Relaxed surfaces of Sr2MgBi2 (Cmc21)

Miller indices refer to the conventional cell with roughly a = 4.8 Å, b = 18.2 Å, c = 7.9 Å. A slab's termination, or an adsorbate's site, needn't be the most stable one. Unless it was free, the lattice is the bulk crystal's, which may come from another functional.

A (001) slab (8 Bi, 4 Mg and 8 Sr atoms), relaxed in r2SCAN+rVV10 with the first 8 atoms held:
20
Lattice="4.8618 0 0 -2.4309 9.0796 0 0 0 30.1087" pbc="T T F"
Sr 0 3.67 13.086
Bi 2.431 1.19 13.401
Bi 2.431 5.947 13.689
Mg 0 7.349 14.423
Sr 0 0.486 15.685
Sr 2.431 5.409 17.078
Bi 0 7.89 17.393
Bi 0 3.132 17.682
Sr 0 0.421 7.743
Bi 0 7.923 9.271
Bi 0 3.099 9.635
Sr 2.431 5.449 9.842
Mg 2.431 1.693 10.467
Sr 2.431 8.682 11.755
Mg 2.431 1.786 18.501
Sr 2.431 8.681 19.627
Bi 2.431 5.722 21.061
Sr 0 3.416 21.156
Bi 2.431 1.037 21.4
Mg 0 7.167 21.69

A (010) slab (8 Bi, 4 Mg and 8 Sr atoms), relaxed in r2SCAN+rVV10:
20
Lattice="4.8618 0 0 0 7.9853 0 0 0 31.8204" pbc="T T F"
Sr 0 5.247 8.003
Bi 0 1.983 8.143
Mg 2.431 2.633 9.516
Bi 2.431 5.703 10.182
Sr 0 0.071 10.855
Sr 0 3.937 11.842
Bi 2.431 1.71 12.593
Mg 2.431 6.768 13.123
Bi 0 5.96 14.474
Sr 0 1.364 15.059
Sr 2.431 5.356 16.762
Bi 2.431 1.967 17.347
Mg 0 2.776 18.698
Bi 0 5.702 19.228
Sr 2.431 7.93 19.978
Sr 2.431 4.064 20.966
Bi 0 1.71 21.639
Mg 0 6.626 22.305
Bi 2.431 5.976 23.677
Sr 2.431 1.255 23.818

A (001) slab (16 Bi, 8 Mg and 16 Sr atoms), relaxed in r2SCAN+rVV10 with the first 18 atoms held:
40
Lattice="9.3994 0 0 2.5147 9.3928 0 0 0 31.3706" pbc="T T F"
Sr 4.803 3.747 13.086
Sr 6.06 8.444 13.086
Bi 1.778 2.04 13.401
Bi 3.036 6.737 13.401
Bi 6.374 0.81 13.689
Bi 7.631 5.506 13.689
Mg 8.356 2.796 14.423
Mg 9.613 7.492 14.423
Sr 1.727 4.571 15.685
Sr 2.984 9.267 15.685
Sr 5.854 0.949 17.078
Sr 7.111 5.646 17.078
Bi 8.879 2.656 17.393
Bi 10.136 7.352 17.393
Bi 4.283 3.886 17.682
Bi 5.541 8.583 17.682
Mg 2.301 1.901 18.416
Mg 3.558 6.597 18.416
Sr 2.765 9.305 7.857
Bi 8.844 2.642 9.391
Bi 10.071 7.389 9.417
Sr 7.15 5.594 9.527
Bi 5.453 8.596 9.692
Sr 5.878 0.977 9.758
Bi 4.273 3.9 9.778
Mg 2.214 1.981 10.243
Mg 3.437 6.574 10.276
Sr 10.277 4.796 11.597
Sr 9.031 0.1 11.709
Sr 9.043 0.1 19.58
Sr 10.182 4.817 19.579
Sr 4.727 3.831 20.991
Bi 6.171 0.862 21.118
Sr 5.906 8.442 21.106
Bi 1.718 2.059 21.518
Bi 2.954 6.757 21.518
Mg 8.236 2.656 21.778
Mg 9.559 7.666 21.753
Bi 7.675 5.492 22.081
Sr 1.274 4.684 23.378

A (021) slab (12 Bi, 6 Mg and 12 Sr atoms), relaxed in r2SCAN+rVV10 with the first 10 atoms held:
30
Lattice="4.8618 0 0 -2.4309 12.0915 0 0 0 31.4566" pbc="T T F"
Bi 0 3.655 13.696
Sr 0 0.349 13.944
Mg 0 9.942 14.461
Bi 2.431 8.405 14.835
Mg 2.431 3.087 15.173
Sr 0 6.297 15.886
Bi 2.431 0.218 16.334
Sr 0 2.256 17.585
Sr 2.431 10.239 17.735
Bi 2.431 4.642 17.76
Bi 2.431 10.207 7.72
Sr 2.431 6.95 8.109
Bi 2.431 3.232 8.75
Mg 0 9.881 9.065
Mg 0 4.453 9.289
Sr 0 0.84 9.638
Bi 0 7.049 10.455
Sr 2.431 9.187 11.497
Bi 0 11.511 11.795
Sr 2.431 5.073 11.917
Bi 0 8.846 19.664
Sr 0 5.617 19.957
Mg 2.431 3.075 20.393
Bi 0 1.503 20.792
Mg 2.431 8.601 21.251
Sr 0 11.413 21.91
Bi 2.431 5.427 22.538
Sr 0 3.368 23.39
Sr 0 7.789 23.726
Bi 2.431 10.004 23.791

A (130) slab (12 Bi, 6 Mg and 12 Sr atoms), relaxed in r2SCAN+rVV10:
30
Lattice="7.9853 0 0 0 11.6457 0 0 0 26.1627" pbc="T T F"
Sr 4.108 9.371 7.839
Bi 5.646 6.559 8.401
Mg 2.773 6.093 8.483
Sr 5.298 3.169 9.066
Bi 1.873 3.496 9.16
Bi 5.906 11.587 9.289
Bi 1.681 8.508 9.875
Sr 1.217 0.312 9.981
Mg 6.754 8.938 10.089
Sr 7.935 5.698 10.845
Sr 4.011 6.501 11.553
Mg 2.704 3.209 11.965
Bi 5.673 3.64 12.387
Sr 5.38 0.152 12.642
Bi 6.085 8.525 13
Bi 2.092 0.609 13.163
Sr 1.387 8.982 13.52
Bi 1.68 5.493 13.776
Mg 6.697 5.925 14.198
Sr 0.018 2.633 14.61
Sr 3.942 3.435 15.317
Mg 2.761 0.196 16.074
Sr 5.21 8.821 16.182
Bi 5.673 0.626 16.288
Bi 1.914 9.192 16.874
Bi 5.866 5.637 17.003
Sr 1.306 5.964 17.097
Mg 6.766 3.04 17.68
Bi 1.653 2.575 17.761
Sr 0.115 11.409 18.323

A (011) slab (12 Bi, 6 Mg and 12 Sr atoms), relaxed in r2SCAN+rVV10 with the first 10 atoms held:
30
Lattice="4.8618 0 0 0 19.8374 0 0 0 26.0284" pbc="T T F"
Bi 2.431 4.631 11.355
Mg 0 6.209 11.463
Sr 0 2.304 11.719
Sr 2.431 8.747 11.725
Sr 0 17.775 12.117
Bi 2.431 11.973 12.488
Bi 2.431 0.16 13.006
Mg 0 10.985 13.724
Bi 0 7.9 13.964
Sr 2.431 5.502 14.673
Bi 0 13.05 7.689
Sr 0 17.123 8.164
Mg 2.431 14.278 8.363
Sr 2.431 6.18 8.532
Sr 2.431 10.816 8.606
Bi 0 0.467 8.829
Bi 0 8.308 9.158
Mg 2.431 19.507 10.02
Bi 2.431 16.31 10.297
Sr 0 13.905 11.246
Bi 0 16.056 14.922
Mg 2.431 17.74 15.046
Sr 0 0.481 15.365
Sr 2.431 13.632 15.434
Sr 2.431 9.576 15.982
Bi 0 3.715 16.181
Bi 0 11.675 16.598
Mg 2.431 2.504 17.114
Bi 2.431 19.382 17.611
Sr 0 17.303 17.959

A (150) slab (16 Bi, 8 Mg and 16 Sr atoms), relaxed in r2SCAN+rVV10:
40
Lattice="7.9853 0 0 0 15.1714 0 0 0 27.1003" pbc="T T F"
Sr 5.224 13.242 7.836
Mg 2.738 0.819 8.019
Bi 1.905 13.281 7.975
Bi 5.649 1.316 8.066
Sr 4.095 4.148 8.265
Bi 1.705 2.765 10.027
Bi 5.94 5.855 10.22
Sr 7.969 14.938 10.175
Mg 6.78 3.098 10.299
Mg 2.641 12.134 10.553
Sr 5.324 8.986 10.842
Sr 1.228 6.079 11
Bi 5.686 12.448 11.045
Sr 3.993 0.291 11.052
Bi 1.966 9.347 11.055
Bi 1.693 13.924 12.942
Bi 6.086 1.89 12.957
Sr 7.976 10.966 13.195
Mg 6.741 14.26 13.448
Sr 5.387 5.156 13.5
Sr 1.394 2.226 13.6
Mg 2.748 8.293 13.652
Sr 3.984 11.587 13.906
Bi 2.094 5.491 14.144
Bi 5.686 8.629 14.158
Sr 0 7.09 16.048
Bi 5.959 13.205 16.045
Sr 5.22 1.302 16.1
Bi 1.694 10.105 16.056
Sr 1.331 13.567 16.258
Mg 6.634 10.419 16.548
Mg 2.787 4.283 16.801
Bi 1.948 1.526 16.88
Sr 3.977 7.615 16.925
Bi 5.697 4.616 17.074
Sr 0.102 3.233 18.835
Bi 1.657 6.065 19.034
Mg 6.731 6.562 19.081
Bi 5.897 9.272 19.126
Sr 1.231 9.311 19.265
